Relaxed surfaces of Ag2BeSiSe4 (I-4)

Miller indices refer to the conventional cell with roughly a = 5.9 Å, c = 10.4 Å. A slab's termination, or an adsorbate's site, needn't be the most stable one. Unless it was free, the lattice is the bulk crystal's, which may come from another functional.

A (101) slab (6 Ag, 3 Be, 12 Se and 3 Si atoms), relaxed in r2SCAN with the first 8 atoms held:
24
Lattice="5.9068 0 0 -2.9534 5.912 0 0 0 28.8439" pbc="T T F"
Se -1.467 3.142 12.317
Be 0 1.486 12.689
Se 1.804 5.583 13.336
Si 2.953 3.704 13.968
Se 1.467 1.993 14.309
Ag 2.953 0.01 15.248
Se -1.804 4.098 15.912
Ag 0 2.229 16.527
Se 1.575 0.111 7.308
Se -1.132 2.467 8.014
Be -0.264 4.456 8.255
Si 0.055 0.695 8.825
Se 1.609 4.787 9.282
Ag 3.126 2.709 9.993
Se 1.133 1.152 10.833
Ag -0.007 5.203 11.296
Se 4.458 0.184 17.465
Be 2.977 4.437 17.776
Se 1.828 2.606 18.483
Si 3.015 0.753 19.146
Se -1.364 4.844 19.384
Ag -0.231 2.541 20.031
Ag 2.792 5.736 20.87
Se 3.75 1.219 21.26

A (110) slab (12 Ag, 6 Be, 24 Se and 6 Si atoms), relaxed in r2SCAN:
48
Lattice="8.3535 0 0 0 10.243 0 0 0 26.9302" pbc="T T F"
Se 5.751 1.585 7.252
Se 1.507 6.526 7.404
Ag 7.315 10.062 7.955
Be 0.498 5.183 8.529
Se 3.692 9.165 8.682
Si 6.204 2.524 9.197
Se 0.084 3.289 9.151
Si 2.08 7.722 9.254
Se 4.621 4.19 9.36
Ag 5.788 8.126 9.698
Ag 2.824 2.468 9.814
Se 0.104 8.839 9.774
Ag 0.119 5.046 11.127
Se 2.378 6.404 11.14
Se 6.352 1.246 11.155
Ag 4.126 10.021 11.16
Be 4.232 5.111 11.357
Be 8.219 0.023 11.462
Se 6.114 6.343 11.594
Se 1.828 1.088 11.713
Se 3.95 3.856 13.24
Se 8.099 9.041 13.354
Si 2.079 2.547 13.458
Ag 6.309 2.574 13.471
Ag 2.045 7.696 13.459
Si 6.274 7.668 13.472
Se 0.254 3.92 13.576
Se 4.404 8.977 13.69
Se 6.526 6.21 15.217
Se 2.24 1.222 15.336
Be 0.135 5.144 15.468
Be 4.122 10.233 15.573
Se 5.976 1.282 15.79
Ag 4.227 4.9 15.771
Se 2.001 6.368 15.775
Ag 8.235 10.167 15.804
Ag 5.529 7.589 17.116
Ag 2.566 3.005 17.232
Se 8.25 3.718 17.156
Se 3.733 9.311 17.57
Si 6.273 2.601 17.676
Si 2.15 7.645 17.733
Se 8.27 8.41 17.779
Se 4.661 4.043 18.248
Be 7.856 0.061 18.401
Ag 1.038 4.941 18.975
Se 6.846 1.404 19.526
Se 2.602 6.706 19.678

A (101) slab (12 Ag, 6 Be, 24 Se and 6 Si atoms), relaxed in r2SCAN with the first 20 atoms held:
48
Lattice="6.6087 0 0 -1.3292 10.5683 0 0 0 29.7508" pbc="T T F"
Se 3.143 3.747 11.702
Se -0.826 9.032 11.702
Ag 0.665 2.969 12.317
Ag 3.304 8.254 12.317
Se -0.503 5.192 13.224
Se 2.137 10.477 13.224
Be 3.969 4.62 13.596
Be 0 9.904 13.596
Se 0.22 1.175 14.243
Se 2.86 6.46 14.243
Si 4.634 0.987 14.875
Si 0.665 6.271 14.875
Se 3.767 3.081 15.216
Se -0.202 8.365 15.216
Ag 1.329 2.637 16.155
Ag 3.969 7.922 16.155
Se 0.503 5.066 16.819
Se 3.143 10.35 16.819
Ag 4.634 4.288 17.434
Ag 0.665 9.572 17.434
Se 2.141 4.01 8.097
Se 4.699 9.164 8.109
Ag 3.96 2.174 8.517
Se 5.469 5.264 8.912
Se 1.42 10.371 8.898
Be 0.253 3.589 9.113
Be 2.877 8.763 9.144
Si -0.731 10.167 9.72
Si 3.359 4.993 9.782
Se 6.261 1.75 10.061
Se 2.309 7.005 10.188
Ag -0.206 6.551 11.024
Ag 3.653 1.228 11.076
Se 0.877 1.248 18.342
Se 3.465 6.507 18.258
Be 5.358 0.667 18.729
Be 1.392 5.914 18.781
Se 0.193 7.742 19.326
Se 4.251 2.491 19.351
Si 2.043 2.356 20.041
Si 4.605 7.449 20.048
Se 3.646 9.59 20.199
Se 1.284 4.455 20.428
Ag 5.291 4.415 20.781
Ag 1.085 9.599 20.886
Ag 6.562 0.195 21.685
Se 4.368 6.487 21.978
Se 2.102 1.347 22.081

A (121) slab (10 Ag, 5 Be, 20 Se and 5 Si atoms), relaxed in r2SCAN with the first 14 atoms held:
40
Lattice="6.6087 0 0 1.3105 10.5706 0 0 0 27.0118" pbc="T T F"
Se 5.783 1.804 11.337
Ag 3.304 0.825 11.499
Se 5.078 5.466 11.531
Ag 2.64 4.624 12.138
Se 4.17 8.894 12.316
Si 1.975 8.422 12.778
Be 6.609 1.65 13.417
Se 2.137 2.331 13.368
Se 1.814 6.428 13.895
Ag 5.944 5.449 14.057
Se 7.717 10.09 14.089
Ag 5.279 9.248 14.696
Se 5.499 2.947 14.874
Si 3.304 2.476 15.336
Se 6.549 10.45 6.866
Se 4.699 3.554 8.282
Si 5.056 9.863 8.289
Se 4.705 7.672 8.662
Se 2.135 0.715 9.041
Be 2.857 2.764 9.024
Ag 7.371 10.558 9.327
Se 1.456 4.292 9.635
Ag 2.458 6.731 9.628
Si 5.861 3.787 10.179
Be 5.252 7.562 10.843
Se 7.39 8.329 10.818
Se 4.78 6.938 15.929
Be 2.632 6.322 16.014
Se 3.148 0.502 16.483
Se 2.234 4.111 16.544
Ag 1.728 10.469 16.595
Se 1.527 7.611 17.4
Ag 6.475 3.167 17.504
Si 5.975 7.052 17.928
Be 5.936 10.554 18.105
Ag 3.961 4.38 18.292
Se 6.317 0.948 18.878
Ag 2.753 9.479 19.007
Se 5.243 8.816 19.225
Se 6.049 5.228 19.259

A (103) slab (8 Ag, 4 Be, 16 Se and 4 Si atoms), relaxed in r2SCAN with the first 12 atoms held:
32
Lattice="5.9068 0 0 -2.9534 10.2339 0 0 0 26.0457" pbc="T T F"
Se 1.804 5.788 11.109
Be 2.953 7.683 11.456
Se 1.486 9.303 11.961
Ag 0 1.288 12.195
Se 4.103 3.214 12.597
Ag 0 5.126 12.934
Se -1.486 7.312 13.112
Si 0 8.964 13.673
Se 1.804 0.674 14.065
Be 2.953 2.569 14.412
Se 1.486 4.189 14.917
Ag 2.953 6.408 15.151
Se 1.204 7.514 7.124
Se 4.804 0.854 7.829
Si 2.262 8.931 8.336
Se 4.402 4.151 8.957
Be -0.257 2.392 9.135
Ag 0.053 6.295 9.131
Se -1.879 8.413 9.633
Ag 0.278 10.176 9.765
Se 1.592 2.09 10.165
Si 2.981 3.877 10.727
Se 1.196 8.403 15.522
Se 4.44 2.174 16.07
Ag 0.221 0.03 16.248
Si 0.01 3.858 16.669
Se -1.105 5.872 17.032
Be -0.415 8.003 16.956
Ag 2.441 1.336 17.688
Ag 2.82 4.792 18.097
Se -1.45 9.225 18.235
Se 0.904 3.313 18.652
